Relaxed point defects in ZnMg2As2 (Ibca)

Each is one defect in a periodic cell, named by the atoms that it adds and removes. Nearby atoms may have rearranged, and its site needn't be the most stable one. Unless it was free, the lattice is the bulk crystal's, which may come from another functional.

One interstitial As atom (As33Mg32Zn16, charge -1), loosely relaxed in r2SCAN+rVV10:
81
Lattice="0 0 -11.7766 0 12.2606 0 12.2747 0 0" pbc="T T T"
As 9.203 0.252 -11.775
As 3.064 11.914 -11.764
As 6.147 3.048 -11.712
As 0 9.153 -11.71
Mg 4.373 1.477 -10.487
Mg 1.765 7.602 -10.454
Mg 10.505 10.702 -10.497
Zn 11.027 1.454 -10.436
Mg 7.888 4.608 -10.41
Zn 1.401 4.413 -10.307
Zn 7.578 7.885 -10.33
Zn 4.653 10.505 -10.296
Mg 7.614 1.397 -10.078
Mg 4.641 4.685 -10.084
Mg 1.47 10.78 -10.066
Mg 10.78 7.491 -10.045
As 10.021 3.431 -9.579
As 6.36 6.201 -8.873
As 5.799 12.185 -8.856
As 3.056 3.046 -8.831
As 0.319 6.157 -8.779
As 3.052 9.168 -8.802
As 9.193 9.182 -8.822
As 12.008 12.159 -8.775
As 8.304 2.625 -7.957
Mg 1.462 1.412 -7.581
Mg 7.618 10.868 -7.573
Mg 10.8 4.715 -7.531
Mg 4.634 7.555 -7.54
Zn 4.705 1.676 -7.341
Zn 1.445 7.828 -7.313
Zn 10.805 10.488 -7.303
Mg 10.498 1.493 -7.209
Mg 1.764 4.609 -7.157
Zn 7.324 4.654 -7.2
Mg 7.88 7.653 -7.163
Mg 4.357 10.746 -7.17
As 3.055 0.286 -5.873
As 12.258 3.045 -5.921
As 9.166 5.845 -5.869
As 6.122 9.19 -5.921
As 3.036 6.43 -5.841
As 12.264 9.154 -5.8
As 9.251 11.878 -5.828
As 5.962 3.103 -5.712
Mg 7.92 1.555 -4.771
Mg 10.479 7.609 -4.563
Mg 1.76 10.732 -4.609
Mg 4.269 4.63 -4.51
Zn 1.439 1.682 -4.417
Zn 10.811 4.405 -4.398
Zn 4.68 7.818 -4.418
Zn 7.619 10.519 -4.429
Mg 4.644 1.424 -4.148
Mg 7.576 4.693 -4.149
Mg 1.429 7.53 -4.128
Mg 10.816 10.774 -4.131
As 6.448 12.254 -2.977
As 3.058 3.025 -2.9
As 9.188 3.041 -2.949
As 5.819 6.125 -2.92
As 11.933 6.095 -2.9
As 3.059 9.186 -2.936
As 9.192 9.168 -2.913
As 0.293 12.226 -2.927
Mg 10.791 1.398 -1.724
Mg 1.447 4.651 -1.722
Mg 7.571 7.561 -1.693
Mg 4.671 10.844 -1.719
Zn 7.566 1.684 -1.483
Zn 4.677 4.412 -1.425
Zn 10.778 7.809 -1.413
Zn 1.438 10.533 -1.432
Mg 1.799 1.454 -1.29
Mg 4.339 7.627 -1.262
Mg 7.883 10.745 -1.294
Mg 10.446 4.555 -1.157
As 0.091 3.011 -0.136
As 6.102 9.198 -0.057
As 3.036 5.808 -0.008
As 9.15 6.46 -0.002

One interstitial As atom (As33Mg32Zn16, charge -3), loosely relaxed in r2SCAN+rVV10:
81
Lattice="0 0 -11.7766 0 12.2606 0 12.2747 0 0" pbc="T T T"
As 6.043 3.053 -11.774
As 9.185 6.644 -11.697
As 12.213 9.188 -11.684
As 3.109 11.899 -11.677
Mg 7.701 4.782 -10.691
Mg 1.656 7.549 -10.457
Mg 10.462 10.778 -10.488
Mg 4.368 1.535 -10.446
Zn 10.963 1.523 -10.387
Zn 1.348 4.379 -10.343
Zn 7.592 7.97 -10.26
Zn 4.71 10.524 -10.277
As 9.845 3.622 -10.186
Mg 4.581 4.763 -10.141
Mg 7.903 1.735 -10.012
Mg 1.469 10.759 -10.02
Mg 10.708 7.641 -9.863
As 5.85 0.011 -8.9
As 3.066 3.139 -8.809
As 0.191 6.07 -8.788
As 6.379 6.149 -8.847
As 3.071 9.092 -8.847
As 12.006 12.182 -8.758
As 9.096 9.41 -8.729
Mg 10.474 4.293 -7.789
Mg 1.499 1.465 -7.63
Mg 8.027 11.706 -7.647
Mg 4.643 7.514 -7.493
Zn 4.729 1.713 -7.358
As 8.461 2.163 -7.45
Zn 7.371 4.352 -7.399
Zn 1.431 7.737 -7.346
Mg 4.455 10.738 -7.253
Zn 10.832 10.479 -7.164
Mg 1.716 4.661 -7.147
Mg 7.861 7.737 -7.126
Mg 10.731 1.294 -6.878
As 3.054 0.238 -5.957
As 9.162 5.767 -6.043
As 0.049 3.088 -5.886
As 6.053 9.167 -5.886
As 2.989 6.457 -5.805
As 0.041 9.073 -5.785
As 5.83 3.244 -5.727
As 9.474 11.789 -5.482
Mg 7.942 1.63 -4.874
Mg 10.505 7.458 -4.661
Mg 1.796 10.707 -4.628
Zn 1.462 1.631 -4.467
Mg 4.18 4.673 -4.496
Zn 7.579 10.51 -4.505
Zn 10.746 4.417 -4.434
Zn 4.678 7.847 -4.371
Mg 4.665 1.423 -4.263
Mg 7.547 4.746 -4.247
Mg 1.427 7.504 -4.03
Mg 10.941 10.509 -3.901
As 6.436 0.001 -3.036
As 3.06 2.97 -2.958
As 9.068 8.97 -3.05
As 9.151 3.15 -2.895
As 5.785 6.118 -2.9
As 3.04 9.217 -2.876
As 0.34 12.186 -2.916
As 11.896 6.052 -2.846
Mg 10.8 1.42 -1.77
Mg 1.396 4.528 -1.749
Mg 4.69 10.877 -1.69
Mg 7.529 7.508 -1.613
Zn 7.538 1.693 -1.512
Zn 4.605 4.398 -1.474
Zn 10.745 7.838 -1.447
Mg 7.917 10.698 -1.402
Mg 1.943 1.349 -1.346
Zn 1.467 10.551 -1.347
Mg 4.332 7.65 -1.229
Mg 10.461 4.473 -0.844
As 0.271 2.802 -0.152
As 9.169 0.241 -0.089
As 2.951 5.821 -0.08
As 6.115 9.224 -0.056

One interstitial As atom (As33Mg32Zn16, charge +2, atomic moments summing to 0.5 μB), relaxed in r2SCAN+rVV10:
81
Lattice="0 0 -11.7766 0 12.2606 0 12.2747 0 0" pbc="T T T"
As 9.159 0.378 -11.758
As 6.204 9.21 -11.774
As 6.08 3.088 -11.715
As 9.28 6.449 -11.65
As 12.21 9.241 -11.704
As 3.094 11.972 -11.701
Mg 7.824 4.691 -10.5
Mg 1.745 7.656 -10.534
Mg 4.366 1.524 -10.373
Mg 10.451 10.811 -10.438
Zn 4.753 10.558 -10.285
Zn 10.726 1.821 -10.156
Zn 1.558 4.347 -10.223
Zn 7.643 7.888 -10.23
Mg 7.554 1.532 -10.059
Mg 4.631 4.752 -10.051
Mg 1.399 10.896 -10.065
Mg 10.841 7.616 -9.931
As 3.034 9.238 -8.864
As 11.927 0.048 -8.778
As 9.127 3.137 -8.798
As 0.352 6.104 -8.813
As 6.386 6.196 -8.812
As 5.935 12.258 -8.805
As 3.118 3.119 -8.675
As 9.24 9.276 -8.702
Mg 1.456 1.435 -7.601
Mg 10.77 4.77 -7.636
Mg 4.622 7.615 -7.588
Mg 7.692 10.938 -7.413
Zn 4.759 1.653 -7.319
Zn 7.484 4.525 -7.317
Zn 1.504 7.83 -7.337
Mg 10.404 1.529 -7.225
Zn 10.897 10.61 -7.223
Mg 4.379 10.791 -7.231
Mg 7.835 7.719 -7.122
Mg 1.766 4.675 -7.044
As 9.176 5.876 -5.95
As 3.067 0.311 -5.911
As 12.16 3.073 -5.869
As 6.102 9.284 -5.899
As 6.114 3.094 -5.838
As 3.093 6.505 -5.816
As 0.068 9.183 -5.8
As 9.374 12.063 -5.608
Mg 4.434 4.698 -4.616
Mg 10.5 7.641 -4.645
Mg 1.974 10.639 -4.64
Mg 7.756 1.545 -4.547
Zn 1.612 1.829 -4.531
Zn 10.721 4.595 -4.416
Zn 4.758 7.856 -4.364
Zn 7.543 10.59 -4.34
Mg 4.64 1.452 -4.185
Mg 7.624 4.74 -4.214
Mg 1.468 7.532 -4.095
Mg 10.878 1.549 -3.983
Mg 10.976 10.649 -4.018
As 0.521 0.031 -3.026
As 3.078 3.162 -2.993
As 9.164 9.159 -2.968
As 6.369 0.031 -2.888
As 9.136 3.102 -2.897
As 5.912 6.162 -2.913
As 11.913 6.157 -2.897
As 3.087 9.139 -2.828
Mg 1.429 4.725 -1.759
Mg 7.668 7.526 -1.593
Mg 4.683 10.816 -1.62
Zn 4.709 4.499 -1.457
Zn 7.557 1.727 -1.433
Zn 10.788 7.841 -1.402
Mg 2.012 1.585 -1.271
Zn 1.565 10.473 -1.339
Mg 7.926 10.763 -1.306
Mg 10.474 4.575 -1.228
Mg 4.446 7.605 -1.189
As 11.559 0.685 -0.766
As 0.005 3.043 -0.028
As 3.009 5.792 -0.015

One interstitial As atom (As33Mg32Zn16, charge -2, atomic moments summing to 0.4 μB), relaxed in r2SCAN+rVV10:
81
Lattice="0 0 -11.7766 0 12.2606 0 12.2747 0 0" pbc="T T T"
As 6.071 3.051 -11.763
As 9.207 6.575 -11.69
As 12.238 9.179 -11.678
As 3.063 11.904 -11.681
Mg 7.753 4.738 -10.634
Mg 4.347 1.531 -10.471
Zn 10.99 1.469 -10.455
Mg 1.702 7.566 -10.461
Mg 10.478 10.761 -10.507
Zn 1.367 4.413 -10.337
Zn 7.578 7.924 -10.252
Zn 4.679 10.498 -10.282
Mg 7.733 1.601 -10.134
Mg 4.599 4.759 -10.13
Mg 1.465 10.753 -9.989
As 9.803 3.465 -9.903
Mg 10.74 7.64 -9.892
As 5.811 12.255 -8.916
As 3.062 3.132 -8.82
As 0.235 6.109 -8.78
As 6.388 6.139 -8.833
As 3.079 9.092 -8.818
As 9.103 9.384 -8.769
As 11.985 12.189 -8.757
Mg 8.035 11.69 -7.783
As 8.481 2.276 -7.691
Mg 10.654 4.461 -7.698
Mg 1.483 1.462 -7.639
Mg 4.649 7.503 -7.474
Zn 4.716 1.709 -7.371
Zn 7.373 4.418 -7.314
Zn 1.447 7.758 -7.304
Zn 10.83 10.469 -7.208
Mg 4.465 10.729 -7.222
Mg 1.74 4.655 -7.145
Mg 7.865 7.756 -7.127
Mg 10.684 1.334 -6.892
As 3.047 0.25 -5.965
As 9.169 5.797 -6.015
As 0.04 3.092 -5.886
As 6.056 9.153 -5.867
As 3.002 6.427 -5.785
As 0.025 9.098 -5.781
As 5.899 3.155 -5.715
As 9.366 11.806 -5.584
Mg 7.932 1.609 -4.837
Mg 10.5 7.498 -4.622
Mg 1.794 10.716 -4.628
Zn 1.473 1.64 -4.46
Mg 4.23 4.628 -4.493
Zn 7.563 10.488 -4.476
Zn 10.767 4.436 -4.416
Zn 4.676 7.826 -4.368
Mg 4.647 1.385 -4.233
Mg 7.563 4.75 -4.233
Mg 1.427 7.514 -4.039
Mg 10.895 10.596 -3.977
As 9.114 9.02 -2.995
As 6.427 12.242 -3.01
As 3.071 2.958 -2.924
As 9.15 3.138 -2.91
As 5.805 6.108 -2.896
As 11.901 6.07 -2.852
As 3.039 9.22 -2.883
As 0.322 12.206 -2.932
Mg 10.788 1.424 -1.8
Mg 1.413 4.563 -1.772
Mg 4.67 10.874 -1.67
Mg 7.558 7.5 -1.616
Zn 7.532 1.691 -1.538
Zn 4.628 4.402 -1.468
Zn 10.764 7.836 -1.422
Zn 1.449 10.546 -1.371
Mg 7.895 10.697 -1.376
Mg 1.857 1.384 -1.311
Mg 4.338 7.645 -1.246
Mg 10.427 4.489 -0.913
As 0.172 2.909 -0.151
As 9.185 0.241 -0.1
As 2.972 5.812 -0.076
As 6.116 9.2 -0.047

One interstitial Mg atom (As32Mg33Zn16, charge +2), relaxed in r2SCAN+rVV10:
81
Lattice="0 0 -11.7766 0 12.2606 0 12.2747 0 0" pbc="T T T"
As 6.168 3.079 -11.742
As 12.253 9.186 -11.726
As 2.929 12.02 -11.704
Mg 4.531 1.461 -10.534
Mg 7.901 4.637 -10.485
Mg 1.769 7.603 -10.547
Mg 10.481 10.741 -10.515
Zn 10.705 1.745 -10.366
Zn 1.434 4.544 -10.37
Mg 1.392 1.472 -10.335
Zn 7.514 7.806 -10.335
Zn 4.704 10.533 -10.294
Mg 7.638 1.419 -10.069
Mg 4.668 4.659 -10.084
Mg 10.771 7.532 -10.095
Mg 1.407 10.639 -9.99
As 2.996 2.96 -8.857
As 0.281 6.139 -8.852
As 3.126 9.124 -8.877
As 9.188 9.18 -8.857
As 5.864 12.231 -8.851
As 12.01 0.055 -8.843
As 9.222 3.077 -8.848
As 6.407 6.102 -8.822
Mg 10.804 4.715 -7.596
Mg 4.674 7.517 -7.554
Mg 7.59 10.797 -7.593
Zn 1.457 7.823 -7.374
Mg 1.437 1.376 -7.318
Zn 4.71 1.609 -7.333
Zn 7.59 4.448 -7.34
Zn 10.73 10.429 -7.301
Mg 1.723 4.628 -7.174
Mg 7.901 7.617 -7.157
Mg 4.364 10.715 -7.189
Mg 10.473 1.533 -7.148
As 6.148 3.043 -5.892
As 12.251 3.078 -5.907
As 9.208 5.804 -5.89
As 3.024 6.444 -5.885
As 0.015 9.17 -5.867
As 6.135 9.179 -5.933
As 9.196 11.941 -5.923
As 3.147 0.257 -5.815
Mg 4.415 4.651 -4.709
Mg 7.898 1.478 -4.616
Mg 10.498 7.624 -4.609
Mg 1.778 10.712 -4.621
Zn 1.47 1.708 -4.44
Zn 10.813 4.433 -4.402
Zn 4.664 7.834 -4.429
Zn 7.555 10.548 -4.422
Mg 4.717 1.475 -4.17
Mg 7.608 4.694 -4.185
Mg 1.443 7.543 -4.156
Mg 10.799 10.818 -4.241
As 3.084 3.137 -3.041
As 5.833 6.128 -2.972
As 9.219 9.216 -2.95
As 0.28 12.235 -3.005
As 6.412 0 -2.923
As 9.196 3.043 -2.949
As 11.949 6.127 -2.911
As 3.037 9.191 -2.903
Mg 10.777 1.362 -1.778
Mg 1.516 4.752 -1.759
Mg 7.599 7.565 -1.762
Mg 4.622 10.853 -1.675
Mg 1.833 1.485 -1.553
Zn 7.581 1.689 -1.464
Zn 4.716 4.419 -1.485
Zn 1.369 10.548 -1.479
Zn 10.784 7.835 -1.445
Mg 10.452 4.629 -1.295
Mg 4.377 7.63 -1.285
Mg 7.894 10.757 -1.291
As 0.051 3.03 -0.122
As 6.116 9.215 -0.068
As 9.218 0.301 -0.014
As 3.102 5.801 -0.007
As 9.155 6.441 -0.019

One interstitial Zn atom (As32Mg32Zn17, charge +2), relaxed in r2SCAN+rVV10:
81
Lattice="0 0 -11.7766 0 12.2606 0 12.2747 0 0" pbc="T T T"
As 9.195 0.319 -11.766
As 6.161 3.071 -11.761
As 12.261 9.186 -11.733
As 2.918 11.998 -11.712
Mg 4.497 1.454 -10.572
Mg 7.892 4.63 -10.498
Mg 1.769 7.62 -10.528
Mg 10.508 10.766 -10.528
Zn 10.736 1.755 -10.369
Zn 1.391 4.56 -10.382
Zn 7.479 7.746 -10.375
Zn 1.413 1.46 -10.315
Zn 4.683 10.525 -10.296
Mg 4.653 4.646 -10.121
Mg 10.753 7.529 -10.143
Mg 7.62 1.436 -10.045
Mg 1.408 10.677 -9.996
As 12.029 0.091 -8.9
As 2.965 2.946 -8.913
As 9.228 3.093 -8.855
As 0.244 6.146 -8.859
As 9.146 9.183 -8.928
As 5.829 12.242 -8.862
As 6.384 6.078 -8.83
As 3.099 9.146 -8.847
Mg 10.783 4.729 -7.57
Mg 4.663 7.521 -7.569
Mg 7.564 10.799 -7.635
Mg 1.428 1.378 -7.377
Zn 4.663 1.62 -7.354
Zn 1.445 7.799 -7.378
Zn 7.587 4.437 -7.339
Mg 10.491 1.518 -7.186
Mg 1.704 4.62 -7.207
Mg 7.895 7.61 -7.196
Zn 10.624 10.236 -7.248
Mg 4.363 10.728 -7.172
As 6.144 9.173 -5.954
As 9.202 11.913 -5.973
As 6.134 3.023 -5.905
As 12.248 3.076 -5.926
As 9.177 5.82 -5.872
As 3.024 6.417 -5.904
As 0.005 9.133 -5.851
As 3.112 0.267 -5.829
Mg 4.402 4.628 -4.704
Mg 7.887 1.438 -4.65
Mg 10.48 7.615 -4.568
Mg 1.76 10.71 -4.633
Zn 4.665 7.828 -4.457
Zn 1.458 1.721 -4.442
Zn 10.806 4.43 -4.42
Zn 7.567 10.524 -4.433
Mg 10.802 10.836 -4.254
Mg 4.706 1.449 -4.178
Mg 7.593 4.662 -4.18
Mg 1.443 7.499 -4.159
As 9.208 2.999 -2.989
As 3.091 3.11 -3.02
As 5.826 6.125 -2.987
As 0.28 12.24 -3.007
As 11.945 6.098 -2.903
As 3.031 9.18 -2.936
As 9.239 9.25 -2.923
As 6.416 12.239 -2.939
Mg 10.772 1.337 -1.758
Mg 7.595 7.578 -1.8
Mg 1.509 4.719 -1.749
Mg 4.619 10.836 -1.702
Mg 1.821 1.476 -1.509
Zn 7.575 1.681 -1.48
Zn 4.705 4.426 -1.488
Zn 10.799 7.829 -1.451
Zn 1.372 10.548 -1.49
Mg 10.436 4.589 -1.313
Mg 4.361 7.62 -1.307
Mg 7.884 10.762 -1.261
As 0.077 3 -0.109
As 9.139 6.42 -0.064
As 6.093 9.202 -0.074
As 3.079 5.812 -0.01

As in place of one Mg atom (As33Mg31Zn16, charge +3), relaxed in r2SCAN+rVV10:
80
Lattice="0 0 -11.7766 0 12.2606 0 12.2747 0 0" pbc="T T T"
As 9.189 0.285 -11.759
As 12.2 9.199 -11.715
As 5.937 3.267 -11.605
As 3.185 5.807 -11.62
Mg 7.976 4.658 -10.554
Mg 4.281 1.473 -10.466
Mg 1.704 7.663 -10.482
Zn 10.834 1.67 -10.356
Zn 7.62 7.844 -10.361
Zn 4.707 10.563 -10.37
Mg 10.421 10.692 -10.435
Zn 1.283 4.392 -10.245
Mg 7.561 1.464 -10.101
Mg 1.446 10.84 -10.099
As 4.694 4.696 -10.04
Mg 10.776 7.542 -10.045
As 5.826 0.021 -8.88
As 9.207 3.078 -8.914
As 3.083 9.198 -8.905
As 11.947 12.247 -8.86
As 3.172 3.225 -8.77
As 0.282 6.143 -8.813
As 6.372 6.069 -8.846
As 9.14 9.113 -8.741
Mg 10.774 4.705 -7.634
Mg 4.684 7.64 -7.593
Mg 7.561 10.871 -7.621
Mg 1.332 1.343 -7.46
Zn 7.609 4.359 -7.364
Zn 1.493 7.867 -7.371
Zn 4.757 1.682 -7.324
Zn 10.844 10.549 -7.307
Mg 4.295 10.803 -7.253
Mg 10.43 1.502 -7.226
Mg 1.69 4.693 -7.064
Mg 7.984 7.834 -6.776
As 12.217 3.04 -5.955
As 3.067 0.34 -5.899
As 9.191 5.78 -5.896
As 3.099 6.485 -5.923
As 0.065 9.195 -5.851
As 6.029 9.285 -5.916
As 9.204 11.941 -5.916
As 6.164 3.068 -5.845
Mg 7.929 1.507 -4.653
Mg 4.39 4.657 -4.7
Mg 10.611 7.589 -4.642
Mg 1.826 10.733 -4.562
Zn 7.6 10.568 -4.478
Zn 1.414 1.699 -4.432
Zn 10.86 4.435 -4.407
Zn 4.623 7.883 -4.406
Mg 4.69 1.46 -4.212
Mg 7.603 4.694 -4.16
Mg 1.502 7.533 -4.186
Mg 10.828 10.821 -4.22
As 9.205 9.143 -3.057
As 3.068 3.096 -3.021
As 5.837 6.164 -3.002
As 0.298 12.247 -2.959
As 6.401 12.236 -2.978
As 9.203 3.073 -2.893
As 12.033 6.094 -2.906
As 3.02 9.13 -2.82
Mg 7.634 7.532 -1.754
Zn 7.87 1.409 -1.694
Mg 10.855 1.402 -1.697
Mg 1.48 4.594 -1.677
Mg 4.669 10.803 -1.688
Zn 4.657 4.466 -1.624
Zn 10.845 7.852 -1.499
Zn 1.393 10.575 -1.417
Mg 1.836 1.468 -1.348
Mg 7.952 10.689 -1.349
Mg 10.553 4.615 -1.219
Mg 4.477 7.636 -1.239
As 0.064 3.007 -0.054
As 9.223 6.462 -0.029
As 6.197 9.209 -0.05
As 3.061 11.94 -0.014

As in place of one Mg atom (As33Mg31Zn16, charge +1), relaxed in r2SCAN+rVV10:
80
Lattice="0 0 -11.7766 0 12.2606 0 12.2747 0 0" pbc="T T T"
As 3.073 11.968 -11.754
As 3.132 5.831 -11.702
As 0.007 9.179 -11.728
Mg 4.382 1.538 -10.498
Mg 7.93 4.613 -10.527
Mg 1.755 7.644 -10.45
Mg 10.504 10.737 -10.517
Zn 10.82 1.681 -10.33
Zn 1.373 4.426 -10.264
Zn 7.598 7.843 -10.348
Zn 4.696 10.565 -10.317
Mg 7.613 1.413 -10.111
As 4.709 4.645 -10.103
Mg 10.796 7.561 -10.068
Mg 1.464 10.842 -10.068
As 9.193 3.053 -8.85
As 5.842 0.019 -8.846
As 3.075 3.139 -8.755
As 0.275 6.147 -8.806
As 6.416 6.116 -8.84
As 3.065 9.209 -8.832
As 9.181 9.194 -8.841
As 11.96 12.251 -8.842
Mg 1.399 1.415 -7.556
Mg 10.783 4.692 -7.604
Mg 4.645 7.566 -7.594
Mg 7.596 10.854 -7.603
Zn 4.711 1.7 -7.34
Zn 7.58 4.384 -7.35
Zn 1.451 7.849 -7.333
Zn 10.822 10.553 -7.332
Mg 10.471 1.489 -7.179
Mg 4.359 10.779 -7.185
Mg 1.709 4.663 -7.101
Mg 7.928 7.693 -7.105
As 6.107 9.205 -5.959
As 3.051 0.324 -5.907
As 12.24 3.048 -5.937
As 9.184 5.812 -5.912
As 3.064 6.459 -5.875
As 9.205 11.938 -5.884
As 6.132 3.066 -5.831
As 0.004 9.194 -5.834
Mg 7.902 1.493 -4.623
Mg 4.366 4.637 -4.635
Mg 10.517 7.614 -4.614
Mg 1.783 10.75 -4.604
Zn 7.582 10.53 -4.452
Zn 1.441 1.704 -4.429
Zn 10.835 4.425 -4.426
Zn 4.672 7.852 -4.436
Mg 4.665 1.425 -4.192
Mg 7.61 4.701 -4.182
Mg 1.462 7.561 -4.17
Mg 10.814 10.833 -4.18
As 3.071 3.075 -2.953
As 9.223 3.067 -2.958
As 5.854 6.157 -2.977
As 9.212 9.181 -2.963
As 6.42 12.228 -2.98
As 11.996 6.114 -2.923
As 3.06 9.18 -2.906
As 0.309 12.257 -2.941
Mg 10.823 1.424 -1.723
Mg 1.473 4.657 -1.673
Mg 7.622 7.552 -1.711
Mg 4.662 10.84 -1.686
Zn 7.654 1.628 -1.55
Zn 4.736 4.42 -1.548
Zn 10.835 7.837 -1.464
Zn 1.452 10.574 -1.436
Mg 1.783 1.494 -1.282
Mg 10.512 4.619 -1.267
Mg 4.423 7.64 -1.277
Mg 7.907 10.746 -1.308
As 9.224 0.295 -0.026
As 0.018 3.052 -0.036
As 6.191 3.051 -0.045
As 9.21 6.438 -0.001
As 6.148 9.206 -0.044

As in place of one Zn atom (As33Mg32Zn15, charge +3), loosely relaxed in r2SCAN+rVV10:
80
Lattice="0 0 -11.7766 0 12.2606 0 12.2747 0 0" pbc="T T T"
As 6.192 3.096 -11.769
As 0.025 9.219 -11.764
As 6.104 9.199 -11.757
As 3.06 5.842 -11.716
Mg 4.427 1.459 -10.734
Zn 1.132 4.742 -10.575
Mg 10.519 10.772 -10.552
Mg 1.778 7.716 -10.464
Mg 7.936 4.633 -10.449
Zn 10.793 1.688 -10.266
Zn 7.573 7.767 -10.309
Zn 4.497 10.408 -10.347
Mg 7.654 1.463 -10.14
Mg 4.699 4.678 -10.084
Mg 10.775 7.607 -10.122
Mg 1.427 10.87 -10.07
As 9.15 9.246 -8.916
As 5.834 0.024 -8.847
As 3.185 2.885 -8.824
As 9.155 3.04 -8.763
As 6.416 6.088 -8.8
As 0.245 6.171 -8.831
As 11.938 12.236 -8.812
As 3.001 9.255 -8.721
Mg 1.386 1.37 -7.56
Mg 10.785 4.694 -7.619
Mg 4.668 7.548 -7.612
Mg 7.629 10.829 -7.546
Zn 10.791 10.5 -7.365
As 4.718 1.679 -7.35
Zn 7.586 4.454 -7.292
Mg 1.774 4.621 -7.258
Zn 1.427 7.79 -7.302
Mg 7.941 7.645 -7.216
Mg 10.486 1.478 -7.135
Mg 4.41 10.682 -7.097
As 0.017 3.084 -5.999
As 3.213 0.43 -5.871
As 9.214 5.834 -5.903
As 3.072 6.394 -5.925
As 6.189 9.166 -5.937
As 12.241 9.151 -5.859
As 9.225 11.918 -5.865
As 6.1 3.031 -5.824
Mg 1.743 10.676 -4.689
Mg 7.924 1.444 -4.604
Mg 4.306 4.631 -4.565
Zn 10.876 4.441 -4.472
Mg 10.484 7.633 -4.55
Zn 4.68 7.823 -4.495
Zn 1.47 1.923 -4.41
Zn 7.619 10.51 -4.408
Mg 1.462 7.501 -4.202
Mg 10.823 10.819 -4.165
Mg 4.706 1.426 -3.951
Mg 7.803 4.948 -3.976
As 0.398 0.038 -3.076
As 9.225 3.058 -3.011
As 5.815 6.162 -2.951
As 3.079 9.195 -3.027
As 11.98 6.096 -2.934
As 9.227 9.209 -2.874
As 6.487 12.225 -2.911
As 3.091 3.068 -2.849
Mg 10.833 1.394 -1.822
Mg 1.478 4.714 -1.704
Mg 7.592 7.587 -1.663
Mg 4.688 10.797 -1.74
Zn 7.63 1.71 -1.482
Zn 1.451 10.54 -1.539
Zn 4.716 4.485 -1.43
Zn 10.843 7.81 -1.436
Mg 1.764 1.461 -1.254
Mg 10.502 4.592 -1.271
Mg 4.313 7.662 -1.286
Mg 7.913 10.758 -1.201
As 9.269 0.351 -0.047
As -0.001 2.996 -0.018
As 9.194 6.409 -0.017
As 3.058 11.877 -0.041

As in place of one Zn atom (As33Mg32Zn15, charge +2, atomic moments summing to 0.5 μB), relaxed in r2SCAN+rVV10:
80
Lattice="0 0 -11.7766 0 12.2606 0 12.2747 0 0" pbc="T T T"
As 6.194 3.096 -11.758
As 0.032 9.214 -11.751
As 3.066 5.846 -11.735
Mg 4.418 1.477 -10.69
Zn 1.28 4.605 -10.454
Mg 7.945 4.634 -10.455
Mg 1.781 7.689 -10.461
Mg 10.528 10.766 -10.542
Zn 10.801 1.694 -10.276
Zn 7.576 7.787 -10.331
Zn 4.561 10.452 -10.338
Mg 7.64 1.457 -10.109
Mg 4.698 4.693 -10.09
Mg 10.788 7.584 -10.122
Mg 1.451 10.862 -10.067
As 3.067 2.97 -8.921
As 9.17 9.223 -8.909
As 5.847 12.228 -8.896
As 9.171 3.05 -8.766
As 6.429 6.1 -8.809
As 0.257 6.156 -8.838
As 11.954 12.244 -8.816
As 3.024 9.241 -8.741
Mg 1.408 1.398 -7.573
Mg 10.792 4.705 -7.595
Mg 4.678 7.552 -7.61
Mg 7.624 10.82 -7.575
As 4.692 1.721 -7.369
Zn 10.797 10.51 -7.37
Zn 7.59 4.456 -7.296
Zn 1.426 7.798 -7.316
Mg 1.773 4.626 -7.244
Mg 7.949 7.638 -7.209
Mg 10.503 1.489 -7.135
Mg 4.417 10.702 -7.11
As 0.024 3.082 -5.97
As 3.174 0.391 -5.866
As 9.213 5.835 -5.883
As 3.074 6.406 -5.925
As 6.195 9.168 -5.936
As 12.237 9.16 -5.856
As 9.213 11.929 -5.889
As 6.129 3.091 -5.755
Mg 1.728 10.704 -4.677
Mg 7.922 1.454 -4.604
Mg 4.3 4.64 -4.551
Zn 10.864 4.443 -4.451
Mg 10.48 7.637 -4.546
Zn 4.687 7.819 -4.486
Zn 1.464 1.846 -4.404
Zn 7.619 10.526 -4.412
Mg 1.464 7.517 -4.212
Mg 10.807 10.83 -4.18
Mg 7.7 4.817 -4.073
Mg 4.701 1.442 -4.001
As 0.356 0.019 -3.032
As 9.236 3.046 -2.999
As 5.819 6.152 -2.951
As 3.078 9.204 -3.031
As 3.073 3.065 -2.856
As 11.988 6.112 -2.933
As 9.229 9.223 -2.874
As 6.476 12.236 -2.918
Mg 10.821 1.393 -1.771
Mg 1.463 4.711 -1.676
Mg 7.597 7.57 -1.696
Mg 4.682 10.804 -1.739
Zn 7.627 1.708 -1.477
Zn 1.456 10.546 -1.522
Zn 4.706 4.472 -1.429
Zn 10.847 7.821 -1.437
Mg 10.496 4.604 -1.287
Mg 4.319 7.654 -1.308
Mg 1.747 1.471 -1.245
Mg 7.897 10.754 -1.204
As 9.244 0.336 -0.017
As 12.26 3.023 -0.025
As 9.196 6.417 -0.024
As 6.098 9.18 -0.017
As 3.063 11.894 -0.038
